Relaxed structures: P43212 SiO2(001) on F-43m BN(100)

1 cell of SiO2(001) on 8 of BN(100), with [010] along [001]; the film is strained by −4.0% and −4.0% in the plane and +3.3% along its normal. The learned potential PET-MAD placed the film on the substrate, for up to three pairs of terminations. DFT then relaxed up to 6 Å on each side of the interface, with the rest of the substrate held and the rest of the film rigid, and the same atoms of each slab alone.

The interface (64 B, 64 N, 54 O and 27 Si atoms), relaxed in r2SCAN+rVV10:
209
Lattice="5.1061 5.1061 0 -5.1061 5.1061 0 0 0 48" pbc="T T F"
N -0.002 3.834 6.841
N -2.555 6.387 6.841
N 2.551 6.387 6.841
N -0.002 8.94 6.841
B -0.996 3.83 7.795
B 0.99 3.831 7.795
B -3.549 6.383 7.795
B -1.563 6.384 7.795
B 1.557 6.383 7.795
B 3.543 6.384 7.795
B -0.996 8.936 7.795
B 0.99 8.937 7.795
N -1.277 2.553 8.62
N 1.275 2.553 8.62
N -3.83 5.106 8.62
N -1.278 5.106 8.62
N 1.276 5.106 8.62
N 3.828 5.106 8.62
N -1.277 7.659 8.62
N 1.275 7.659 8.62
B 0 0.021 9.544
B 0 2.533 9.545
B -2.553 2.574 9.544
B 2.553 2.574 9.544
B -2.553 5.086 9.545
B 0 5.127 9.544
B 2.553 5.086 9.545
B 0 7.639 9.545
N -0.001 1.276 10.435
N -2.554 3.829 10.435
N -0.001 3.83 10.425
N 2.553 3.829 10.435
N -2.554 6.383 10.425
N -0.001 6.383 10.435
N 2.553 6.383 10.425
N -0.001 8.936 10.425
B -1.276 1.276 11.334
B 1.276 1.276 11.334
B -3.83 3.83 11.334
B -1.277 3.83 11.334
B 1.277 3.83 11.334
B 3.83 3.83 11.334
B -1.276 6.383 11.334
B 1.276 6.383 11.334
N -1.277 2.553 12.237
N 1.277 2.553 12.237
N -3.83 5.106 12.237
N -1.277 5.106 12.237
N 1.277 5.106 12.237
N 3.83 5.106 12.237
N -1.276 7.659 12.237
N 1.276 7.659 12.237
B 0 0 13.139
B -2.553 2.553 13.139
B 0 2.553 13.139
B 2.553 2.553 13.139
B -2.553 5.106 13.139
B 0 5.106 13.139
B 2.553 5.106 13.139
B 0 7.659 13.139
N 0 1.276 14.042
N -2.553 3.83 14.042
N 0 3.83 14.042
N 2.553 3.83 14.042
N -2.553 6.383 14.042
N 0 6.383 14.042
N 2.553 6.383 14.042
N 0 8.936 14.042
B -1.276 1.276 14.945
B 1.276 1.276 14.945
B -3.83 3.83 14.945
B -1.277 3.83 14.945
B 1.277 3.83 14.945
B 3.83 3.83 14.945
B -1.276 6.383 14.945
B 1.276 6.383 14.945
N -1.277 2.553 15.848
N 1.277 2.553 15.848
N -3.83 5.106 15.848
N -1.277 5.106 15.848
N 1.277 5.106 15.848
N 3.83 5.106 15.848
N -1.276 7.659 15.848
N 1.276 7.659 15.848
B 0 0 16.75
B -2.553 2.553 16.75
B 0 2.553 16.75
B 2.553 2.553 16.75
B -2.553 5.106 16.75
B 0 5.106 16.75
B 2.553 5.106 16.75
B 0 7.659 16.75
N -0.014 1.261 17.649
N -2.547 6.376 17.643
N 0.004 6.391 17.648
N -2.54 3.835 17.654
N 0 3.832 17.653
N 2.544 3.836 17.656
N 2.554 6.379 17.655
N 0.006 8.936 17.66
B -3.834 6.353 18.529
B -1.274 6.418 18.538
B 1.293 6.4 18.549
B -1.253 3.844 18.55
B 1.259 3.827 18.562
B 3.819 3.837 18.575
B -3.818 3.858 18.556
B 3.808 6.342 18.575
N 1.254 2.507 19.391
N -1.274 7.663 19.448
N -1.275 2.562 19.47
N -3.797 5.103 19.456
N -1.254 5.112 19.488
N 1.241 5.144 19.482
N 3.804 5.079 19.489
N 1.322 7.658 19.483
B 0.019 2.237 20.276
B 2.477 2.505 20.329
B -2.499 2.786 20.276
B -0.002 5.426 20.26
B -0.011 0.122 20.424
B -2.533 5.103 20.402
B 0.019 7.678 20.367
B 2.508 4.979 20.454
N 2.295 3.666 21.096
N 0.003 1.283 21.203
O -2.518 6.358 21.25
O 0.078 8.877 21.244
N -2.464 3.838 21.274
N -0.016 6.458 21.278
O 2.571 5.769 21.67
Si -1.294 6.715 22.429
Si 1.366 8.818 22.395
Si 2.491 4.327 22.59
O -1.59 8.162 23.163
O -4.145 4.891 23.379
O 1.741 7.647 23.464
O -1.071 5.691 23.636
O 1.306 4.416 23.701
O 3.791 6.053 23.899
Si -2.111 2.247 24.46
Si -0.08 4.713 24.481
Si -0.023 0.228 24.559
O -1.016 3.409 24.669
O 0.914 1.128 25.46
O -0.703 9.39 25.547
O 0.327 5.338 25.93
O 2.414 6.974 25.914
O -2.173 7.415 26.203
Si 1.167 6.444 26.794
Si -3.356 6.522 26.778
Si -1.098 8.445 26.76
O 0.216 7.676 27.173
O 0.759 2.235 27.708
O -2.79 5.291 27.652
O 3.45 4.007 28.105
O 1.742 5.928 28.214
O -1.263 3.495 28.446
Si -0.224 2.41 28.964
Si -2.196 4.657 28.981
Si 2.916 5.197 29.03
O -0.967 1.054 29.364
O -3.376 4.078 29.88
O -1.35 5.65 29.915
O 0.458 2.927 30.318
O 2.362 4.676 30.438
O -0.03 7.611 30.664
Si 1.641 3.488 31.245
Si -1.15 6.609 31.183
Si 1.101 8.58 31.205
O -2.484 7.389 31.585
O -4.612 4.634 32.11
O 2.116 7.766 32.138
O -0.67 5.899 32.532
O 1.116 4.036 32.652
O -1.043 1.317 32.876
Si -0.085 0.185 33.431
Si -2.044 2.431 33.408
Si -0.072 4.748 33.471
O -1.254 3.748 33.839
O -4.018 5.908 34.315
O 4.189 4.302 34.378
O 2.349 7.046 34.75
O 0.468 5.294 34.873
O -2.201 7.4 35.096
Si -1.081 8.428 35.612
Si 1.206 6.439 35.701
Si -3.421 6.521 35.667
O 0.243 7.654 36.067
O 0.591 2.307 36.473
O -2.863 5.371 36.658
O 3.721 4.261 36.863
O 1.651 5.798 37.111
O -0.88 4.065 37.767
Si -0.189 2.602 37.875
Si 2.97 5.261 37.865
Si -2.134 5.031 38.06
O -1.253 1.443 38.209
O -1.747 6.586 38.677
O -3.199 4.233 38.97
O 0.889 2.471 39.075
O 2.697 4.311 39.148
Si 2.382 2.767 39.502
O 0.5 7.469 40.036
Si 0.908 9.022 40.18
Si -0.791 6.48 40.316
O -0.637 4.982 40.569
O -2.015 7.458 40.88
O -4.716 4.937 41.16

The strained slab of P43212 SiO2(001) alone (54 O and 27 Si atoms), relaxed in r2SCAN+rVV10:
81
Lattice="5.1061 5.1061 0 -5.1061 5.1061 0 0 0 33.6" pbc="T T F"
O 2.3 4.852 6.902
O -0.24 7.404 7.209
O -1.616 4.913 7.555
Si -1.459 6.412 7.758
Si 1.893 3.825 7.928
O -2.73 7.402 8.085
Si 0.476 7.785 8.596
O 1.993 7.533 8.965
O 0.094 9.276 9.056
O 0.996 4.157 9.222
O -0.456 6.514 9.406
O -0.867 1.478 9.652
Si -1.982 2.544 10.111
Si -0.1 4.984 10.061
Si 4.94 5.259 10.214
O -1.378 4.035 10.315
O -3.965 5.737 11.006
O 4.012 4.494 11.28
O 0.57 5.343 11.488
O 2.487 7.182 11.534
O -2.203 7.355 11.761
Si -3.376 6.429 12.327
Si -1.146 8.403 12.348
Si 1.279 6.499 12.371
O 0.209 7.637 12.75
O -2.797 5.252 13.229
O 0.752 2.196 13.284
O 3.444 3.968 13.682
O 1.735 5.889 13.791
O -1.27 3.456 14.023
Si -0.231 2.371 14.541
Si -2.203 4.618 14.558
Si 2.909 5.158 14.607
O -0.974 1.015 14.941
O -3.383 4.039 15.457
O -1.357 5.611 15.492
O 0.451 2.889 15.895
O 2.355 4.637 16.015
O -0.037 7.572 16.241
Si 1.634 3.449 16.822
Si -1.157 6.57 16.76
Si 1.093 8.541 16.782
O -2.491 7.35 17.162
O 2.109 7.727 17.715
O 0.487 9.702 17.687
O -0.677 5.86 18.109
O 1.109 3.997 18.229
O -1.05 1.278 18.453
Si -0.092 0.146 19.008
Si -2.051 2.393 18.985
Si -0.079 4.709 19.048
O -1.261 3.71 19.416
O -4.024 5.869 19.892
O 4.182 4.263 19.955
O 2.342 7.007 20.327
O 0.461 5.256 20.45
O -2.208 7.361 20.673
Si -3.428 6.482 21.244
Si -1.087 8.389 21.189
Si 1.199 6.401 21.278
O 0.236 7.615 21.644
O 0.584 2.269 22.05
O -2.87 5.332 22.235
O 3.714 4.222 22.44
O 1.644 5.759 22.688
O -0.886 4.027 23.343
Si 2.963 5.222 23.442
Si -0.195 2.563 23.452
Si -2.141 4.992 23.637
O -1.26 1.404 23.786
O -1.754 6.548 24.254
O -3.206 4.194 24.547
O 0.882 2.432 24.651
O 2.69 4.272 24.725
Si 2.374 2.728 25.078
O 0.493 7.431 25.613
Si 0.901 8.983 25.757
Si -0.798 6.441 25.893
O -0.644 4.943 26.146
O -2.022 7.419 26.456
O -4.723 4.898 26.737

The interface (64 B, 64 N, 54 O and 27 Si atoms), relaxed in r2SCAN+rVV10:
209
Lattice="5.1061 5.1061 0 -5.1061 5.1061 0 0 0 48" pbc="T T F"
N -0.002 3.834 6.758
N -2.555 6.387 6.758
N 2.551 6.387 6.758
N -0.002 8.94 6.758
B -0.996 3.83 7.712
B 0.99 3.831 7.712
B -3.549 6.383 7.712
B -1.563 6.384 7.712
B 1.557 6.383 7.712
B 3.543 6.384 7.712
B -0.996 8.936 7.712
B 0.99 8.937 7.712
N -1.277 2.553 8.537
N 1.275 2.553 8.537
N -3.83 5.106 8.537
N -1.278 5.106 8.537
N 1.276 5.106 8.537
N 3.828 5.106 8.537
N -1.277 7.659 8.537
N 1.275 7.659 8.537
B 0 0.021 9.461
B 0 2.533 9.462
B -2.553 2.574 9.461
B 2.553 2.574 9.461
B -2.553 5.086 9.462
B 0 5.127 9.461
B 2.553 5.086 9.462
B 0 7.639 9.462
N -0.001 3.83 10.342
N -2.554 6.383 10.342
N 2.553 6.383 10.342
N -0.001 8.936 10.342
N -0.001 1.276 10.352
N -2.554 3.829 10.352
N 2.553 3.829 10.352
N -0.001 6.383 10.352
B -1.276 1.276 11.251
B 1.276 1.276 11.251
B -3.83 3.83 11.251
B -1.277 3.83 11.251
B 1.277 3.83 11.251
B 3.83 3.83 11.251
B -1.276 6.383 11.251
B 1.276 6.383 11.251
N -1.277 2.553 12.154
N 1.277 2.553 12.154
N -3.83 5.106 12.154
N -1.277 5.106 12.154
N 1.277 5.106 12.154
N 3.83 5.106 12.154
N -1.276 7.659 12.154
N 1.276 7.659 12.154
B 0 0 13.056
B -2.553 2.553 13.056
B 0 2.553 13.056
B 2.553 2.553 13.056
B -2.553 5.106 13.056
B 0 5.106 13.056
B 2.553 5.106 13.056
B 0 7.659 13.056
N 0 1.276 13.959
N -2.553 3.83 13.959
N 0 3.83 13.959
N 2.553 3.83 13.959
N -2.553 6.383 13.959
N 0 6.383 13.959
N 2.553 6.383 13.959
N 0 8.936 13.959
B -1.276 1.276 14.862
B 1.276 1.276 14.862
B -3.83 3.83 14.862
B -1.277 3.83 14.862
B 1.277 3.83 14.862
B 3.83 3.83 14.862
B -1.276 6.383 14.862
B 1.276 6.383 14.862
N -1.277 2.553 15.764
N 1.277 2.553 15.764
N -3.83 5.106 15.764
N -1.277 5.106 15.764
N 1.277 5.106 15.764
N 3.83 5.106 15.764
N -1.276 7.659 15.764
N 1.276 7.659 15.764
B 0 0 16.667
B -2.553 2.553 16.667
B 0 2.553 16.667
B 2.553 2.553 16.667
B -2.553 5.106 16.667
B 0 5.106 16.667
B 2.553 5.106 16.667
B 0 7.659 16.667
N 0.012 1.269 17.554
N -2.541 3.813 17.573
N -0.002 3.83 17.565
N 2.541 3.837 17.578
N -2.547 6.387 17.571
N -0.015 6.396 17.568
N 2.552 6.388 17.574
N 0.001 8.931 17.56
B -3.808 6.362 18.448
B -1.247 3.784 18.467
B 1.249 3.859 18.48
B 3.828 3.856 18.482
B 3.836 6.349 18.468
B -1.291 6.432 18.48
B 1.259 6.411 18.479
B 1.272 8.888 18.459
N -3.791 5.076 19.348
N 3.851 5.109 19.348
N -1.23 2.522 19.387
N 1.266 2.535 19.372
N -1.273 5.111 19.398
N 1.219 5.142 19.37
N -1.298 7.699 19.421
N 1.249 7.664 19.401
B -2.537 4.787 20.125
B 0.039 2.259 20.184
B 2.494 2.892 20.226
B 0.003 5.395 20.18
B -0.004 10.205 20.214
B 2.557 7.555 20.346
B -0.038 7.7 20.406
B 2.495 5.13 20.464
N 0.15 1.22 21.141
N -2.474 3.77 21.097
N 2.349 3.868 21.139
O 2.555 6.386 21.099
N -0.104 6.407 21.207
O -0.025 9.082 21.2
Si 0.186 0.201 22.467
Si -2.337 3.917 22.759
Si -0.414 6.103 22.858
O -0.913 4.582 23.054
O -3.561 4.887 23.195
O -1.599 7.112 23.28
O -2.376 2.614 23.653
O 4.413 5.782 23.704
O 0.732 6.132 23.983
O 1.864 3.728 24.272
Si -1.504 1.716 24.654
Si -2.196 7.678 24.661
Si 1.418 5.093 25.011
O -0.948 8.206 25.503
O 2.688 5.895 25.578
O -2.906 6.581 25.597
O -0.712 2.653 25.689
O -4.132 4.479 26.252
O 0.599 4.721 26.328
Si -3.078 5.539 26.804
Si -0.216 8.693 26.825
Si -0.55 3.752 26.872
O -1.744 4.764 27.226
O 0.355 7.485 27.705
O 3.905 4.428 27.761
O -3.616 6.2 28.158
O -0.218 3.016 28.267
O 1.883 5.689 28.499
Si 2.922 4.604 29.017
Si 0.949 6.851 29.034
Si 0.956 2.284 29.083
O 2.179 3.248 29.417
O -0.23 6.272 29.933
O 1.796 7.844 29.968
O 3.604 5.121 30.371
O 0.402 1.764 30.491
O -1.99 4.698 30.717
Si -3.11 3.697 31.236
Si -0.32 0.576 31.298
Si -0.86 5.667 31.258
O -4.444 4.476 31.638
O 0.156 4.854 32.191
O -1.466 6.828 32.163
O -2.63 2.986 32.585
O -0.845 1.124 32.705
O 2.103 3.511 32.929
Si 1.102 4.625 33.461
Si 3.074 6.942 33.524
Si -2.046 7.485 33.484
O 1.892 5.942 33.892
O -2.878 6.496 34.431
O -0.872 8.101 34.368
O 0.389 4.133 34.803
O -1.492 2.382 34.926
O -4.161 4.488 35.149
Si -0.769 3.554 35.74
Si -3.075 5.537 35.683
Si -0.368 8.843 35.676
O -1.741 4.767 36.102
O 3.638 4.785 36.221
O -0.081 7.769 36.852
O -3.507 6.317 37.011
O -0.241 3.027 37.164
O 1.877 6.208 37.538
Si 2.919 4.981 37.66
Si 1.076 2.444 37.903
O 2.172 3.606 38.029
Si 0.621 7.023 38.077
O 4.029 5.283 38.762
O -0.443 6.035 38.8
O 1.063 8.179 39.148
O 0.731 1.907 39.367
Si -0.614 1.167 40.005
Si -3.72 4.258 40.109
O -2.299 4.913 40.084
Si -0.701 5.153 40.12
O -1.664 2.106 40.616
O -4.85 5.021 40.887
O 0.287 4.897 41.224

The strained slab of P43212 SiO2(001) alone (54 O and 27 Si atoms), relaxed in r2SCAN+rVV10:
81
Lattice="5.1061 5.1061 0 -5.1061 5.1061 0 0 0 33.6" pbc="T T F"
O 3.876 5.145 6.867
O -1.145 5.436 7.367
O -3.735 4.799 7.942
Si -0.301 9.896 8.013
Si -2.235 4.708 8.354
Si -0.538 6.575 8.403
O -0.393 8.148 8.364
O -1.794 3.327 9.085
O 0.534 5.732 9.237
O -0.477 0.808 9.318
O -1.948 6.3 9.367
O 2.057 3.705 9.837
Si -1.38 1.962 10.001
Si 1.428 5.105 10.41
Si -2.31 7.528 10.441
O 2.476 6.285 10.688
O -0.948 7.975 11.16
O -0.73 2.645 11.323
O -3.184 6.716 11.47
O -4.113 4.389 11.842
O 0.666 4.72 11.798
Si -0.213 8.623 12.43
Si -0.475 3.75 12.46
Si -3.096 5.459 12.466
O -1.71 4.736 12.847
O 0.389 7.458 13.327
O 3.938 4.401 13.382
O -3.582 6.173 13.78
O -0.184 2.989 13.889
O 1.916 5.661 14.121
Si 2.956 4.577 14.639
Si 0.99 2.257 14.705
Si 0.983 6.824 14.656
O 2.213 3.22 15.039
O -0.196 6.245 15.555
O 1.83 7.817 15.59
O 3.638 5.094 15.992
O 0.436 1.736 16.113
O -1.956 4.671 16.339
Si -0.286 0.548 16.92
Si -3.076 3.669 16.858
Si -0.826 5.64 16.88
O -4.41 4.449 17.26
O 0.19 4.826 17.812
O -1.433 6.801 17.785
O -2.596 2.959 18.207
O -0.811 1.096 18.327
O 2.137 3.483 18.551
Si 1.136 4.598 19.082
Si 3.108 6.914 19.145
Si -2.012 7.457 19.106
O 1.925 5.915 19.514
O -0.838 8.074 19.99
O -2.844 6.468 20.053
O 0.423 4.106 20.425
O -1.459 2.355 20.548
O -4.128 4.46 20.771
Si -3.042 5.509 21.305
Si -0.335 8.816 21.298
Si -0.735 3.527 21.362
O -1.707 4.74 21.723
O 3.672 4.758 21.843
O -0.047 7.742 22.474
O -3.473 6.29 22.632
O -0.208 3 22.785
O 1.911 6.181 23.16
Si 2.953 4.954 23.282
Si 1.11 2.417 23.525
O 2.206 3.578 23.651
Si 0.655 6.996 23.699
O 4.063 5.256 24.384
O -0.409 6.008 24.422
O 1.097 8.151 24.77
O 0.765 1.88 24.989
Si -0.58 1.139 25.627
Si -3.686 4.231 25.731
O -2.265 4.886 25.706
Si -0.667 5.125 25.741
O -1.631 2.079 26.238
O -4.816 4.993 26.509
O 0.321 4.869 26.846

The interface (64 B, 64 N, 54 O and 27 Si atoms), relaxed in r2SCAN+rVV10:
209
Lattice="5.1061 5.1061 0 -5.1061 5.1061 0 0 0 48" pbc="T T F"
B -0.003 0.002 6.966
B -2.556 2.555 6.966
B 2.55 2.555 6.966
B -0.002 5.108 6.966
N -0.001 1.27 7.35
N -2.554 3.823 7.35
N -0.001 3.839 7.347
N 2.552 3.823 7.35
N -2.554 6.392 7.347
N -0.001 6.376 7.35
N 2.552 6.392 7.347
N -0.001 8.945 7.347
B -1.276 1.277 8.254
B 1.276 1.277 8.254
B -3.829 3.83 8.254
B -1.277 3.83 8.254
B 1.278 3.831 8.254
B 3.829 3.83 8.254
B -1.276 6.383 8.254
B 1.276 6.383 8.254
N -1.264 2.553 9.162
N 1.264 2.553 9.161
N -3.817 5.106 9.162
N -1.289 5.106 9.161
N 1.289 5.106 9.162
N 3.817 5.106 9.161
N -1.264 7.659 9.162
N 1.264 7.659 9.161
B 0 0 10.068
B -2.553 2.553 10.068
B 0.001 2.554 10.069
B 2.553 2.553 10.068
B -2.552 5.107 10.069
B 0 5.106 10.068
B 2.554 5.107 10.069
B 0.001 7.66 10.069
N 0 1.276 10.958
N -2.553 3.83 10.958
N 0 3.83 10.958
N 2.553 3.83 10.958
N -2.553 6.383 10.958
N 0 6.383 10.958
N 2.553 6.383 10.958
N 0 8.936 10.958
B -1.276 1.276 11.861
B 1.276 1.276 11.861
B -3.83 3.83 11.861
B -1.277 3.83 11.861
B 1.277 3.83 11.861
B 3.83 3.83 11.861
B -1.276 6.383 11.861
B 1.276 6.383 11.861
N -1.277 2.553 12.763
N 1.277 2.553 12.763
N -3.83 5.106 12.763
N -1.277 5.106 12.763
N 1.277 5.106 12.763
N 3.83 5.106 12.763
N -1.276 7.659 12.763
N 1.276 7.659 12.763
B 0 0 13.666
B -2.553 2.553 13.666
B 0 2.553 13.666
B 2.553 2.553 13.666
B -2.553 5.106 13.666
B 0 5.106 13.666
B 2.553 5.106 13.666
B 0 7.659 13.666
N 0 1.276 14.569
N -2.553 3.83 14.569
N 0 3.83 14.569
N 2.553 3.83 14.569
N -2.553 6.383 14.569
N 0 6.383 14.569
N 2.553 6.383 14.569
N 0 8.936 14.569
B -1.276 1.276 15.471
B 1.276 1.276 15.471
B -3.83 3.83 15.471
B -1.277 3.83 15.471
B 1.277 3.83 15.471
B 3.83 3.83 15.471
B -1.276 6.383 15.471
B 1.276 6.383 15.471
N -1.277 2.553 16.374
N 1.277 2.553 16.374
N -3.83 5.106 16.374
N -1.277 5.106 16.374
N 1.277 5.106 16.374
N 3.83 5.106 16.374
N -1.276 7.659 16.374
N 1.276 7.659 16.374
B 0.005 5.129 17.247
B -2.541 2.541 17.293
B -0.018 2.539 17.292
B 2.549 2.554 17.257
B -2.567 5.131 17.265
B 2.567 5.107 17.291
B 5.103 5.101 17.304
B 0.011 7.673 17.276
N 2.55 3.804 18.128
N 0.005 6.378 18.137
N -0.01 1.266 18.239
N -2.553 3.809 18.192
N -0.034 3.827 18.166
N -2.561 6.394 18.156
N 2.576 6.409 18.22
N 0.015 8.95 18.187
B -1.3 4.07 18.929
B 1.273 3.83 19.044
B -1.265 6.393 19.049
B 1.285 1.302 19.145
B 1.268 6.402 19.088
B -1.285 8.877 19.068
B -3.814 3.844 19.187
B 3.871 6.287 19.242
N 1.238 2.602 19.932
N -1.305 5.088 19.937
N 1.275 5.091 19.867
N -1.21 7.618 19.903
N 3.739 4.96 19.959
N 1.194 7.659 19.995
N -3.69 5.14 20.057
N -1.134 2.122 20.561
B 2.472 5.005 20.574
B 0.139 2.749 20.822
B -2.459 5.397 20.797
B -0.027 7.515 20.753
O 0.208 3.533 21.979
O 2.413 5.257 21.998
O -0.192 7.084 22.024
Si 3.477 6.652 22.14
Si -1.732 6.588 22.43
Si 1.507 4.013 22.8
O 2.544 2.824 22.912
O 2.572 7.612 23.026
O -0.467 0.935 23.073
O -3.725 4.515 23.947
O -1.377 5.949 23.896
O 0.977 4.71 24.13
Si 0.183 0.35 24.423
Si -2.803 3.287 24.402
Si -0.474 5.017 24.823
O -1.374 3.691 25.053
O 0.752 1.546 25.308
O 4.268 4.653 25.368
O 1.473 7.584 25.508
O 2.269 3.328 26.102
O -0.079 5.655 26.252
Si 1.325 2.179 26.65
Si 3.289 4.427 26.626
Si 1.168 6.573 26.72
O 2.511 5.76 27.05
O 0.126 2.753 27.53
O -2.93 6.303 27.585
O -1.158 8.994 27.983
O 0.763 7.286 28.092
O -1.67 4.281 28.324
Si -2.755 5.32 28.842
Si -0.508 3.348 28.858
Si 0.032 8.46 28.908
O -4.111 4.577 29.242
O -1.087 2.168 29.758
O 0.485 4.194 29.793
O -2.237 6.002 30.195
O -0.489 7.906 30.315
O 2.446 5.514 30.542
Si 1.444 4.394 31.061
Si 3.415 6.644 31.082
Si -1.677 7.184 31.122
O 2.224 3.06 31.463
O -0.53 0.932 31.988
O -2.505 2.554 32.015
O 0.734 4.874 32.41
O -1.129 6.66 32.53
O -3.848 4.501 32.754
Si 0.126 0.352 33.309
Si -2.733 3.5 33.285
Si -0.417 5.472 33.348
O -1.416 4.29 33.717
O 0.743 1.526 34.193
O 4.243 4.626 34.256
O 1.881 7.893 34.628
O 0.13 6.012 34.751
O 2.235 3.343 34.974
Si 1.356 2.123 35.545
Si 3.263 4.463 35.489
Si 1.274 6.75 35.578
O 2.489 5.787 35.945
O -2.857 6.135 36.351
O 0.206 2.681 36.535
O -0.904 9.265 36.74
O 0.633 7.195 36.989
O -1.099 4.664 37.644
Si 0.096 8.514 37.743
Si -2.563 5.355 37.753
Si -0.134 3.409 37.938
O -3.722 4.291 38.086
O 1.422 3.797 38.554
O -0.932 2.345 38.848
O -2.694 6.433 38.952
O -0.854 8.241 39.026
Si 2.708 2.819 39.379
O 2.305 6.044 39.914
Si -1.249 1.346 40.058
Si 1.315 4.753 40.194
O -0.183 4.907 40.447
O 2.293 3.529 40.757
O -0.228 0.827 41.038
